Relaxed structures from a DFT study of these cases:
- a 2-atom Ir cluster on β-Si3N4(10-10) with 4.5 NH2 and 4.5 NH per nm²
- a single Ir adatom on β-Si3N4(10-10) with 4.5 NH2 and 4.5 NH per nm²
- a 3-atom Ir cluster on β-Si3N4(10-10) with 4.5 NH2 and 4.5 NH per nm²
- a 4-atom Ir cluster on β-Si3N4(10-10) with 4.5 NH2 and 4.5 NH per nm²
- a 5-atom Ir cluster on β-Si3N4(10-10) with 4.5 NH2 and 4.5 NH per nm²
- a 6-atom Ir cluster on β-Si3N4(10-10) with 4.5 NH2 and 4.5 NH per nm²

They can include metastable forms and reference structures, such as a clean host or a free molecule. Learned potentials proposed many of the starting structures, and made any amorphous part.

A slab (H30Ir6N54Si36, net moment 2 μB), relaxed in r2SCAN+rVV10 with the first 48 atoms held:
126
Lattice="11.5584 0 0 -1.5723 11.451 0 0 0 27.6" pbc="T T F"
H 10.956 0.417 2
H 8.768 2.326 2
H 6.58 4.234 2
H 4.391 6.142 2
H 2.203 8.051 2
H 0.014 9.96 2
H 4.838 0.961 3.159
H 2.649 2.87 3.159
H 0.461 4.778 3.159
H 9.831 6.686 3.159
H 7.642 8.595 3.159
H 5.454 10.504 3.159
Si 10.872 0.317 3.477
Si 8.683 2.225 3.477
Si 6.495 4.134 3.477
Si 4.306 6.042 3.477
Si 2.118 7.951 3.477
Si -0.071 9.859 3.477
N 5.232 0.477 3.956
N 9.247 0.663 3.975
N 3.044 2.386 3.956
N 7.058 2.571 3.975
N 0.855 4.294 3.956
N 4.87 4.48 3.975
N 10.225 6.203 3.956
N 2.681 6.388 3.975
N 8.037 8.111 3.956
N 0.493 8.297 3.975
N 5.848 10.02 3.956
N 9.863 10.205 3.975
N 0.355 1.511 4.179
N 9.725 3.42 4.179
N 7.536 5.328 4.179
N 5.348 7.237 4.179
N 3.159 9.145 4.179
N 0.971 11.054 4.179
Si 1.998 1.186 4.629
Si -0.19 3.095 4.629
Si 9.18 5.004 4.629
Si 6.991 6.912 4.629
Si 4.803 8.82 4.629
Si 2.614 10.729 4.629
Si 6.138 1.516 4.997
Si 3.95 3.425 4.997
Si 1.761 5.333 4.997
Si -0.427 7.242 4.997
Si 8.943 9.15 4.997
Si 6.754 11.059 4.997
N 2.875 4.41 5.946
N 0.687 6.318 5.94
N 10.06 8.236 5.934
N 7.869 10.141 5.943
N 7.257 0.602 5.953
N 5.071 2.508 5.951
N 2.106 1.284 6.358
N -0.086 3.175 6.353
N 9.292 5.106 6.364
N 7.101 7.014 6.358
N 4.918 8.915 6.359
N 2.724 10.824 6.36
Si 3.238 0.377 7.312
Si 1.046 2.274 7.318
Si 10.425 4.173 7.303
Si 8.206 6.094 7.3
Si 6.041 8.007 7.322
Si 3.86 9.915 7.311
Si 10.203 8.4 7.647
Si 7.395 0.737 7.683
Si 5.201 2.65 7.679
Si 2.999 4.551 7.672
Si 0.837 6.46 7.66
Si 8.005 10.275 7.667
N 9.037 0.398 8.148
N 4.636 4.228 8.137
N 2.464 6.139 8.135
N 0.293 8.063 8.067
N 9.653 9.957 8.114
N 6.845 2.32 8.175
N 4.16 1.44 8.281
N 1.941 3.362 8.287
N 7.304 5.065 8.349
N -0.248 5.28 8.278
N 9.234 7.105 8.332
N 7.016 9.029 8.283
N 4.79 10.968 8.284
N 0.155 1.257 8.406
N 9.527 3.153 8.373
N 5.147 6.985 8.402
N 2.962 8.883 8.386
N 0.761 10.808 8.395
H 9.982 6.397 8.532
Si 7.908 3.525 8.83
Si 1.326 9.233 8.796
Si 10.07 1.585 8.869
Si 5.683 5.397 8.859
Si 3.512 7.302 8.87
Si -0.887 11.133 8.874
H 4.055 1.354 9.281
H 1.719 3.389 9.275
H -0.191 5.106 9.29
H 7.173 8.747 9.252
H 4.829 10.759 9.271
N 5.602 5.082 10.549
Ir 9.051 7.298 10.506
N 9.803 1.496 10.569
N 7.858 3.459 10.604
N 3.354 7.139 10.567
N 1.171 9.036 10.565
N -1.093 10.927 10.554
H 8.23 2.558 10.925
H 6.897 3.621 10.92
H 4.673 4.984 10.934
H 9.945 0.581 10.975
H 2.614 6.572 10.97
H 2.069 8.747 10.965
H 0.83 9.884 11.013
H 10.114 10.066 10.965
H 10.302 2.191 11.123
Ir -0.176 7.47 11.077
H 0.675 0.193 11.233
H 6.167 5.67 11.16
H 4.135 7.268 11.19
Ir 8.965 5.034 11.472
Ir -0.325 5.217 11.986
Ir 8.54 6.982 12.86
Ir -0.771 7.122 13.437

A slab (H30Ir6N54Si36, net moment 2 μB), relaxed in r2SCAN+rVV10 with the first 48 atoms held:
126
Lattice="11.5584 0 0 -1.5723 11.451 0 0 0 27.6" pbc="T T F"
H 10.956 0.417 2
H 8.768 2.326 2
H 6.58 4.234 2
H 4.391 6.142 2
H 2.203 8.051 2
H 0.014 9.96 2
H 4.838 0.961 3.159
H 2.649 2.87 3.159
H 0.461 4.778 3.159
H 9.831 6.686 3.159
H 7.642 8.595 3.159
H 5.454 10.504 3.159
Si 10.872 0.317 3.477
Si 8.683 2.225 3.477
Si 6.495 4.134 3.477
Si 4.306 6.042 3.477
Si 2.118 7.951 3.477
Si -0.071 9.859 3.477
N 5.232 0.477 3.956
N 9.247 0.663 3.975
N 3.044 2.386 3.956
N 7.058 2.571 3.975
N 0.855 4.294 3.956
N 4.87 4.48 3.975
N 10.225 6.203 3.956
N 2.681 6.388 3.975
N 8.037 8.111 3.956
N 0.493 8.297 3.975
N 5.848 10.02 3.956
N 9.863 10.205 3.975
N 0.355 1.511 4.179
N 9.725 3.42 4.179
N 7.536 5.328 4.179
N 5.348 7.237 4.179
N 3.159 9.145 4.179
N 0.971 11.054 4.179
Si 1.998 1.186 4.629
Si -0.19 3.095 4.629
Si 9.18 5.004 4.629
Si 6.991 6.912 4.629
Si 4.803 8.82 4.629
Si 2.614 10.729 4.629
Si 6.138 1.516 4.997
Si 3.95 3.425 4.997
Si 1.761 5.333 4.997
Si -0.427 7.242 4.997
Si 8.943 9.15 4.997
Si 6.754 11.059 4.997
N 2.874 4.405 5.942
N 0.684 6.297 5.897
N 10.046 8.232 5.941
N 7.262 0.61 5.958
N 5.083 2.521 5.958
N 7.869 10.137 5.952
N 2.11 1.275 6.359
N -0.074 3.196 6.356
N 9.292 5.116 6.368
N 7.071 7.007 6.37
N 4.874 8.902 6.372
N 2.713 10.812 6.356
Si 3.235 0.348 7.325
Si 1.048 2.269 7.304
Si 10.415 4.185 7.288
Si 8.203 6.085 7.298
Si 6.002 8 7.326
Si 3.792 9.884 7.351
Si 0.893 6.544 7.58
Si 7.371 0.74 7.689
Si 5.21 2.65 7.688
Si 3.011 4.551 7.655
Si 10.273 8.415 7.679
Si 7.987 10.28 7.674
N 0.404 8.142 7.845
N 2.491 6.139 8.082
N 9.007 0.391 8.167
N 6.85 2.329 8.224
N 4.635 4.224 8.162
N 9.637 9.987 8.165
N 4.157 1.449 8.278
N 1.927 3.377 8.287
N -0.169 5.283 8.254
N 9.165 7.158 8.288
N 6.989 9.028 8.298
N 4.764 10.97 8.283
N 0.135 1.263 8.373
N 9.527 3.159 8.361
N 7.299 5.087 8.39
N 0.795 10.826 8.439
N 5.12 7.003 8.453
N 2.93 8.918 8.493
Si 10.06 1.583 8.843
Si 3.448 7.346 8.85
Si 7.923 3.549 8.879
H 0.421 4.694 8.851
Si 5.663 5.413 8.867
H 8.524 7.628 8.927
Si -0.813 11.162 8.851
Si 1.185 9.194 9.155
H 4.155 1.25 9.268
H 2.015 3.135 9.266
H 6.7 9.122 9.262
H 4.574 10.96 9.275
Ir 10.559 6.433 9.852
Ir -1.116 8.976 10.304
N 9.854 1.429 10.54
N 5.553 5.137 10.571
N 3.152 7.089 10.597
N -0.94 11.076 10.62
N 7.899 3.562 10.665
H 3.135 6.109 10.856
N 1.902 9.656 10.87
H 2.91 9.733 10.931
H 11.415 0.128 11.039
H 9.34 0.679 10.972
H 8.077 2.639 11.049
H 6.971 3.893 10.953
H 4.718 4.731 10.965
Ir 1.11 7.673 11.022
H -0.084 11.355 11.085
H 10.18 2.147 11.181
H 5.992 5.781 11.218
H 3.805 7.548 11.227
Ir 9.361 4.968 11.403
H 1.47 10.222 11.587
Ir 0.276 5.379 11.653
Ir 10.233 7.223 12.169

A slab (H30Ir6N54Si36), relaxed in r2SCAN+rVV10 with the first 48 atoms held:
126
Lattice="11.5584 0 0 -1.5723 11.451 0 0 0 27.6" pbc="T T F"
H 10.956 0.417 2
H 8.768 2.326 2
H 6.58 4.234 2
H 4.391 6.142 2
H 2.203 8.051 2
H 0.014 9.96 2
H 4.838 0.961 3.159
H 2.649 2.87 3.159
H 0.461 4.778 3.159
H 9.831 6.686 3.159
H 7.642 8.595 3.159
H 5.454 10.504 3.159
Si 10.872 0.317 3.477
Si 8.683 2.225 3.477
Si 6.495 4.134 3.477
Si 4.306 6.042 3.477
Si 2.118 7.951 3.477
Si -0.071 9.859 3.477
N 5.232 0.477 3.956
N 9.247 0.663 3.975
N 3.044 2.386 3.956
N 7.058 2.571 3.975
N 0.855 4.294 3.956
N 4.87 4.48 3.975
N 10.225 6.203 3.956
N 2.681 6.388 3.975
N 8.037 8.111 3.956
N 0.493 8.297 3.975
N 5.848 10.02 3.956
N 9.863 10.205 3.975
N 0.355 1.511 4.179
N 9.725 3.42 4.179
N 7.536 5.328 4.179
N 5.348 7.237 4.179
N 3.159 9.145 4.179
N 0.971 11.054 4.179
Si 1.998 1.186 4.629
Si -0.19 3.095 4.629
Si 9.18 5.004 4.629
Si 6.991 6.912 4.629
Si 4.803 8.82 4.629
Si 2.614 10.729 4.629
Si 6.138 1.516 4.997
Si 3.95 3.425 4.997
Si 1.761 5.333 4.997
Si -0.427 7.242 4.997
Si 8.943 9.15 4.997
Si 6.754 11.059 4.997
N 5.065 2.498 5.948
N 2.87 4.402 5.94
N 0.692 6.322 5.928
N 10.062 8.238 5.921
N 7.866 10.136 5.942
N 7.263 0.602 5.951
N 2.078 1.242 6.367
N -0.091 3.177 6.364
N 9.313 5.136 6.374
N 7.108 7.025 6.369
N 4.917 8.927 6.355
N 2.703 10.819 6.361
Si 3.201 0.325 7.337
Si 1.038 2.254 7.325
Si 10.4 4.166 7.311
Si 8.21 6.078 7.32
Si 6.019 7.997 7.318
Si 3.842 9.907 7.304
Si 0.862 6.475 7.635
Si 10.2 8.432 7.62
Si 7.37 0.744 7.684
Si 5.177 2.625 7.679
Si 2.995 4.523 7.669
Si 7.975 10.296 7.661
N 4.628 4.203 8.132
N 2.473 6.113 8.111
N 0.264 8.041 8.068
N 9.616 9.977 8.092
N 9.007 0.407 8.169
N 6.816 2.313 8.174
N 4.138 1.404 8.296
N 1.927 3.346 8.283
N -0.225 5.265 8.313
N 9.11 7.223 8.324
N 2.966 8.858 8.344
N 6.965 9.053 8.31
N 4.77 10.964 8.3
N 0.149 1.232 8.414
N 9.507 3.143 8.366
N 7.309 5.06 8.375
N 5.131 6.962 8.391
N 0.74 10.747 8.44
Si 3.485 7.304 8.823
Si -0.88 11.095 8.844
Si 10.075 1.582 8.874
Si 7.885 3.492 8.884
Si 5.672 5.372 8.86
H 8.406 7.728 8.869
H 0.255 4.742 9.051
Si 1.427 9.24 9.102
H 4.283 11.228 9.148
H 3.809 1.54 9.244
H 6.489 9.325 9.162
H 1.86 3.325 9.32
Ir -0.812 6.918 9.741
N 5.535 5.081 10.54
N 10.066 1.372 10.591
N 7.887 3.274 10.587
N 3.251 7.167 10.58
N -1.073 10.848 10.614
N 2.176 9.943 10.714
H 4.622 4.817 10.916
H 3.108 6.174 10.89
H 3.179 9.938 10.854
H 9.576 11.297 10.852
H 9.155 1.577 10.995
H 10.734 1.995 11.046
H 6.985 3.492 10.998
H 8.584 3.862 11.043
Ir 1.288 7.975 11.001
H -0.393 11.411 11.128
H 6.059 5.636 11.203
H 3.991 7.556 11.16
Ir -1.036 8.816 11.308
H 1.756 10.642 11.311
Ir 2.118 4.104 11.622
Ir 0.527 5.686 11.571
Ir 9.985 6.6 12.133

A slab (H30Ir6N54Si36), relaxed in r2SCAN+rVV10 with the first 48 atoms held:
126
Lattice="11.5584 0 0 -1.5723 11.451 0 0 0 27.6" pbc="T T F"
H 10.956 0.417 2
H 8.768 2.326 2
H 6.58 4.234 2
H 4.391 6.142 2
H 2.203 8.051 2
H 0.014 9.96 2
H 4.838 0.961 3.159
H 2.649 2.87 3.159
H 0.461 4.778 3.159
H 9.831 6.686 3.159
H 7.642 8.595 3.159
H 5.454 10.504 3.159
Si 10.872 0.317 3.477
Si 8.683 2.225 3.477
Si 6.495 4.134 3.477
Si 4.306 6.042 3.477
Si 2.118 7.951 3.477
Si -0.071 9.859 3.477
N 5.232 0.477 3.956
N 9.247 0.663 3.975
N 3.044 2.386 3.956
N 7.058 2.571 3.975
N 0.855 4.294 3.956
N 4.87 4.48 3.975
N 10.225 6.203 3.956
N 2.681 6.388 3.975
N 8.037 8.111 3.956
N 0.493 8.297 3.975
N 5.848 10.02 3.956
N 9.863 10.205 3.975
N 0.355 1.511 4.179
N 9.725 3.42 4.179
N 7.536 5.328 4.179
N 5.348 7.237 4.179
N 3.159 9.145 4.179
N 0.971 11.054 4.179
Si 1.998 1.186 4.629
Si -0.19 3.095 4.629
Si 9.18 5.004 4.629
Si 6.991 6.912 4.629
Si 4.803 8.82 4.629
Si 2.614 10.729 4.629
Si 6.138 1.516 4.997
Si 3.95 3.425 4.997
Si 1.761 5.333 4.997
Si -0.427 7.242 4.997
Si 8.943 9.15 4.997
Si 6.754 11.059 4.997
N 7.255 0.598 5.947
N 2.881 4.417 5.948
N 0.686 6.322 5.94
N 7.871 10.14 5.947
N 5.076 2.503 5.951
N 10.055 8.236 5.951
N -0.08 3.186 6.348
N 2.092 1.269 6.355
N 9.279 5.098 6.352
N 7.104 7.005 6.362
N 4.922 8.927 6.366
N 2.721 10.838 6.357
Si 3.229 0.375 7.315
Si 1.055 2.293 7.309
Si 10.432 4.199 7.291
Si 8.241 6.105 7.313
Si 6.057 8.017 7.314
Si 3.849 9.928 7.309
Si 7.384 0.734 7.667
Si 5.183 2.628 7.679
Si 2.995 4.552 7.684
Si 0.815 6.453 7.666
Si 10.185 8.361 7.68
Si 8.011 10.276 7.67
N 9.029 0.408 8.114
N 4.654 4.216 8.133
N 2.477 6.169 8.104
N 0.267 8.033 8.139
N 6.831 2.305 8.192
N 9.645 9.946 8.174
N 4.143 1.431 8.308
N 9.493 3.148 8.309
N 1.963 3.35 8.276
N -0.216 5.248 8.264
N 9.144 7.158 8.315
N 6.977 9.07 8.294
N 4.772 10.987 8.282
N 0.149 1.26 8.387
N 7.33 5.079 8.406
N 5.162 6.986 8.405
N 2.942 8.911 8.384
N 0.762 10.798 8.398
Si 10.074 1.603 8.78
Si 7.893 3.508 8.822
Si 5.68 5.399 8.82
Si 3.516 7.337 8.805
Si 1.294 9.219 8.847
Si -0.871 11.143 8.863
H 3.712 1.663 9.209
H 9.453 6.745 9.199
H 7.218 8.71 9.206
H 4.476 11.068 9.243
H 1.949 3.216 9.299
H -0.3 5.152 9.287
N 9.887 1.428 10.548
N 1.143 8.949 10.546
N 7.931 3.425 10.593
N 5.414 5.228 10.569
N 3.485 7.254 10.582
N -1.079 11.11 10.586
H 10.585 0.72 10.847
H 8.976 1.075 10.826
H 5.605 4.297 10.921
H 2.695 7.821 10.911
H 0.486 8.258 10.892
H 4.327 7.649 10.992
H -1.053 10.208 11.04
H 1.092 0.309 11.095
H 7.401 2.703 11.065
H 7.752 4.303 11.063
Ir 3.17 5.21 11.207
H 5.908 5.882 11.169
H 1.312 9.677 11.224
Ir 2.974 2.833 11.422
Ir 10.261 3.345 11.361
Ir 10.426 5.701 11.457
Ir 1.079 5.464 12.208
Ir 0.847 3.153 12.276

A slab (H30Ir6N54Si36, net moment 2 μB), relaxed in r2SCAN+rVV10 with the first 48 atoms held:
126
Lattice="11.5584 0 0 -1.5723 11.451 0 0 0 27.6" pbc="T T F"
H 10.956 0.417 2
H 8.768 2.326 2
H 6.58 4.234 2
H 4.391 6.142 2
H 2.203 8.051 2
H 0.014 9.96 2
H 4.838 0.961 3.159
H 2.649 2.87 3.159
H 0.461 4.778 3.159
H 9.831 6.686 3.159
H 7.642 8.595 3.159
H 5.454 10.504 3.159
Si 10.872 0.317 3.477
Si 8.683 2.225 3.477
Si 6.495 4.134 3.477
Si 4.306 6.042 3.477
Si 2.118 7.951 3.477
Si -0.071 9.859 3.477
N 5.232 0.477 3.956
N 9.247 0.663 3.975
N 3.044 2.386 3.956
N 7.058 2.571 3.975
N 0.855 4.294 3.956
N 4.87 4.48 3.975
N 10.225 6.203 3.956
N 2.681 6.388 3.975
N 8.037 8.111 3.956
N 0.493 8.297 3.975
N 5.848 10.02 3.956
N 9.863 10.205 3.975
N 0.355 1.511 4.179
N 9.725 3.42 4.179
N 7.536 5.328 4.179
N 5.348 7.237 4.179
N 3.159 9.145 4.179
N 0.971 11.054 4.179
Si 1.998 1.186 4.629
Si -0.19 3.095 4.629
Si 9.18 5.004 4.629
Si 6.991 6.912 4.629
Si 4.803 8.82 4.629
Si 2.614 10.729 4.629
Si 6.138 1.516 4.997
Si 3.95 3.425 4.997
Si 1.761 5.333 4.997
Si -0.427 7.242 4.997
Si 8.943 9.15 4.997
Si 6.754 11.059 4.997
N 7.245 0.588 5.939
N 0.683 6.312 5.949
N 10.065 8.231 5.935
N 7.873 10.146 5.916
N 5.074 2.518 5.957
N 2.887 4.417 5.963
N 2.084 1.272 6.356
N -0.105 3.154 6.368
N 9.28 5.069 6.357
N 7.114 7.032 6.372
N 4.894 8.924 6.362
N 2.72 10.834 6.354
Si 3.214 0.359 7.306
Si 1.012 2.225 7.338
Si 10.402 4.151 7.322
Si 8.214 6.062 7.291
Si 6.017 8.001 7.301
Si 3.819 9.906 7.314
Si 8.03 10.339 7.623
Si 7.364 0.733 7.656
Si 5.179 2.647 7.691
Si 2.997 4.532 7.699
Si 0.804 6.442 7.674
Si 10.217 8.402 7.66
N 9.651 9.983 8.048
N 9.005 0.436 8.089
N 6.815 2.292 8.155
N 4.642 4.222 8.242
N 2.432 6.106 8.174
N 0.276 8.019 8.152
N 4.147 1.422 8.295
N 1.955 3.31 8.288
N 7.321 5.031 8.346
N -0.256 5.246 8.286
N 9.168 7.125 8.278
N 6.906 9.15 8.269
N 4.77 10.954 8.302
N 0.127 1.217 8.442
N 9.51 3.148 8.431
N 5.107 6.979 8.359
N 2.928 8.882 8.4
N 0.776 10.78 8.362
Si 3.475 7.304 8.849
Si 10.067 1.551 8.851
Si 7.864 3.467 8.857
Si 5.729 5.447 8.867
Si 1.279 9.231 8.855
H 6.233 9.637 8.863
H 9.64 6.593 9.015
Si -0.788 11.136 9.116
H 3.712 1.608 9.189
H 4.337 11.188 9.185
H 1.801 3.255 9.286
H -0.315 5.14 9.292
Ir 8.413 8.577 9.712
N 9.896 1.28 10.607
N 7.708 3.251 10.559
N 5.805 5.548 10.641
N 3.387 7.06 10.558
N 1.091 9.15 10.621
N 1.554 0.449 10.733
H 2.547 0.375 10.924
H 9.061 1.79 10.92
H 6.934 2.729 10.941
H 2.541 6.671 10.948
H 4.92 5.969 10.955
H 0.959 8.207 10.977
Ir -0.961 9.956 11.027
H 10.67 1.695 11.12
H 5.923 4.656 11.108
H 8.012 4.013 11.167
Ir 7.431 6.881 11.21
H 3.786 7.753 11.181
H 1.834 9.584 11.165
Ir 8.187 10.615 11.252
H 1.16 1.131 11.367
Ir 9.8 7.65 11.567
Ir 7.871 8.788 12.663

A slab (H30Ir6N54Si36, net moment 2 μB), relaxed in r2SCAN+rVV10 with the first 48 atoms held:
126
Lattice="11.5584 0 0 -1.5723 11.451 0 0 0 27.6" pbc="T T F"
H 10.956 0.417 2
H 8.768 2.326 2
H 6.58 4.234 2
H 4.391 6.142 2
H 2.203 8.051 2
H 0.014 9.96 2
H 4.838 0.961 3.159
H 2.649 2.87 3.159
H 0.461 4.778 3.159
H 9.831 6.686 3.159
H 7.642 8.595 3.159
H 5.454 10.504 3.159
Si 10.872 0.317 3.477
Si 8.683 2.225 3.477
Si 6.495 4.134 3.477
Si 4.306 6.042 3.477
Si 2.118 7.951 3.477
Si -0.071 9.859 3.477
N 5.232 0.477 3.956
N 9.247 0.663 3.975
N 3.044 2.386 3.956
N 7.058 2.571 3.975
N 0.855 4.294 3.956
N 4.87 4.48 3.975
N 10.225 6.203 3.956
N 2.681 6.388 3.975
N 8.037 8.111 3.956
N 0.493 8.297 3.975
N 5.848 10.02 3.956
N 9.863 10.205 3.975
N 0.355 1.511 4.179
N 9.725 3.42 4.179
N 7.536 5.328 4.179
N 5.348 7.237 4.179
N 3.159 9.145 4.179
N 0.971 11.054 4.179
Si 1.998 1.186 4.629
Si -0.19 3.095 4.629
Si 9.18 5.004 4.629
Si 6.991 6.912 4.629
Si 4.803 8.82 4.629
Si 2.614 10.729 4.629
Si 6.138 1.516 4.997
Si 3.95 3.425 4.997
Si 1.761 5.333 4.997
Si -0.427 7.242 4.997
Si 8.943 9.15 4.997
Si 6.754 11.059 4.997
N 2.873 4.409 5.945
N 0.686 6.316 5.939
N 10.058 8.234 5.932
N 7.868 10.139 5.942
N 7.255 0.601 5.953
N 5.07 2.506 5.951
N 2.108 1.285 6.36
N -0.085 3.175 6.355
N 9.293 5.106 6.365
N 7.102 7.015 6.359
N 4.92 8.916 6.36
N 2.724 10.823 6.362
Si 3.239 0.377 7.315
Si 1.048 2.274 7.32
Si 10.426 4.174 7.303
Si 8.208 6.096 7.302
Si 6.043 8.008 7.324
Si 3.861 9.915 7.313
Si 10.206 8.402 7.643
Si 7.396 0.739 7.683
Si 5.203 2.651 7.678
Si 3.001 4.552 7.67
Si 0.84 6.464 7.657
Si 8.006 10.276 7.667
N 9.038 0.4 8.149
N 4.637 4.229 8.136
N 2.465 6.139 8.137
N 0.296 8.067 8.061
N 9.654 9.957 8.113
N 6.847 2.322 8.174
N 4.162 1.442 8.28
N 1.941 3.366 8.287
N -0.247 5.284 8.278
N 9.24 7.106 8.332
N 7.019 9.03 8.286
N 4.793 10.97 8.285
N 0.159 1.26 8.415
N 9.529 3.156 8.377
N 7.306 5.067 8.351
N 5.15 6.987 8.406
N 2.965 8.886 8.393
N 0.764 10.811 8.405
H 9.993 6.394 8.521
Si 7.909 3.527 8.832
Si 1.327 9.233 8.8
Si 10.071 1.587 8.871
Si 5.684 5.398 8.858
Si 3.515 7.303 8.872
Si -0.887 11.132 8.875
H 7.204 8.727 9.245
H 4.072 1.343 9.281
H 1.73 3.381 9.277
H -0.184 5.106 9.289
H 4.854 10.744 9.267
N 5.598 5.077 10.548
Ir 9.076 7.312 10.508
N 9.805 1.499 10.572
N 7.857 3.461 10.606
N 3.353 7.133 10.568
N 1.16 9.019 10.565
N -1.105 10.91 10.552
H 8.249 2.564 10.924
H 6.891 3.6 10.918
H 4.666 4.979 10.927
H 10.084 10.047 10.944
H 9.946 0.583 10.976
H 2.619 6.556 10.968
H 2.06 8.753 10.973
H 0.787 9.852 11.017
H 10.314 2.189 11.124
Ir -0.138 7.402 11.076
H 0.688 0.153 11.248
H 6.156 5.666 11.164
H 4.127 7.277 11.197
Ir 8.916 5.06 11.493
Ir -0.366 5.167 11.999
Ir 8.563 7.034 12.866
Ir -0.739 7.089 13.442

A slab (H30Ir6N54Si36), relaxed in PBEsol with the first 48 atoms held:
126
Lattice="11.5584 0 0 -1.5723 11.451 0 0 0 27.6" pbc="T T F"
H 10.956 0.417 2
H 8.768 2.326 2
H 6.58 4.234 2
H 4.391 6.142 2
H 2.203 8.051 2
H 0.014 9.96 2
H 4.838 0.961 3.159
H 2.649 2.87 3.159
H 0.461 4.778 3.159
H 9.831 6.686 3.159
H 7.642 8.595 3.159
H 5.454 10.504 3.159
Si 10.872 0.317 3.477
Si 8.683 2.225 3.477
Si 6.495 4.134 3.477
Si 4.306 6.042 3.477
Si 2.118 7.951 3.477
Si -0.071 9.859 3.477
N 5.232 0.477 3.956
N 9.247 0.663 3.975
N 3.044 2.386 3.956
N 7.058 2.571 3.975
N 0.855 4.294 3.956
N 4.87 4.48 3.975
N 10.225 6.203 3.956
N 2.681 6.388 3.975
N 8.037 8.111 3.956
N 0.493 8.297 3.975
N 5.848 10.02 3.956
N 9.863 10.205 3.975
N 0.355 1.511 4.179
N 9.725 3.42 4.179
N 7.536 5.328 4.179
N 5.348 7.237 4.179
N 3.159 9.145 4.179
N 0.971 11.054 4.179
Si 1.998 1.186 4.629
Si -0.19 3.095 4.629
Si 9.18 5.004 4.629
Si 6.991 6.912 4.629
Si 4.803 8.82 4.629
Si 2.614 10.729 4.629
Si 6.138 1.516 4.997
Si 3.95 3.425 4.997
Si 1.761 5.333 4.997
Si -0.427 7.242 4.997
Si 8.943 9.15 4.997
Si 6.754 11.059 4.997
N 0.689 6.324 5.942
N 7.257 0.603 5.953
N 5.081 2.508 5.959
N 2.885 4.42 5.954
N 10.056 8.238 5.958
N 7.875 10.145 5.951
N 2.098 1.271 6.361
N -0.074 3.191 6.352
N 9.277 5.098 6.36
N 7.108 7.004 6.372
N 4.929 8.929 6.373
N 2.727 10.843 6.363
Si 3.243 0.388 7.33
Si 1.07 2.305 7.32
Si 10.447 4.214 7.3
Si 8.252 6.114 7.332
Si 6.07 8.028 7.329
Si 3.862 9.94 7.319
Si 7.397 0.749 7.677
Si 5.191 2.636 7.692
Si 3.002 4.562 7.694
Si 0.823 6.464 7.672
Si 10.194 8.37 7.69
Si 8.018 10.287 7.68
N 9.043 0.425 8.116
N 4.666 4.23 8.142
N 2.492 6.188 8.1
N 0.28 8.048 8.142
N 6.843 2.322 8.215
N 9.654 9.956 8.191
N 4.152 1.442 8.337
N 9.507 3.162 8.33
N 1.973 3.361 8.298
N -0.209 5.263 8.283
N 9.152 7.169 8.35
N 6.993 9.074 8.325
N 4.79 10.995 8.295
N 0.166 1.271 8.405
N 5.179 7 8.439
N 2.96 8.93 8.415
N 0.778 10.812 8.428
N 7.343 5.097 8.453
Si 10.09 1.613 8.809
Si 3.527 7.347 8.827
Si 7.911 3.521 8.853
Si 5.684 5.408 8.853
Si 1.307 9.228 8.87
Si -0.859 11.154 8.886
H 3.69 1.705 9.234
H 9.536 6.712 9.204
H 7.372 8.609 9.151
H 1.989 3.211 9.339
H -0.332 5.204 9.329
H 4.545 11.018 9.282
N 9.895 1.404 10.572
N 8.002 3.439 10.643
N 5.387 5.223 10.613
N 3.465 7.258 10.609
N 1.151 8.921 10.575
N -1.07 11.138 10.618
H 10.629 0.694 10.854
H 8.986 1.03 10.865
H 2.641 7.835 10.903
H 0.472 8.216 10.887
H 5.605 4.284 10.963
H 4.298 7.674 11.041
H 1.117 0.352 11.113
H 7.482 2.702 11.128
H 7.796 4.328 11.107
H -1.039 10.232 11.086
Ir 3.166 5.227 11.178
H 5.872 5.891 11.222
Ir 10.293 3.342 11.268
H 1.285 9.655 11.27
Ir 2.973 2.839 11.377
Ir 10.469 5.738 11.38
Ir 0.835 3.157 12.209
Ir 1.072 5.452 12.162
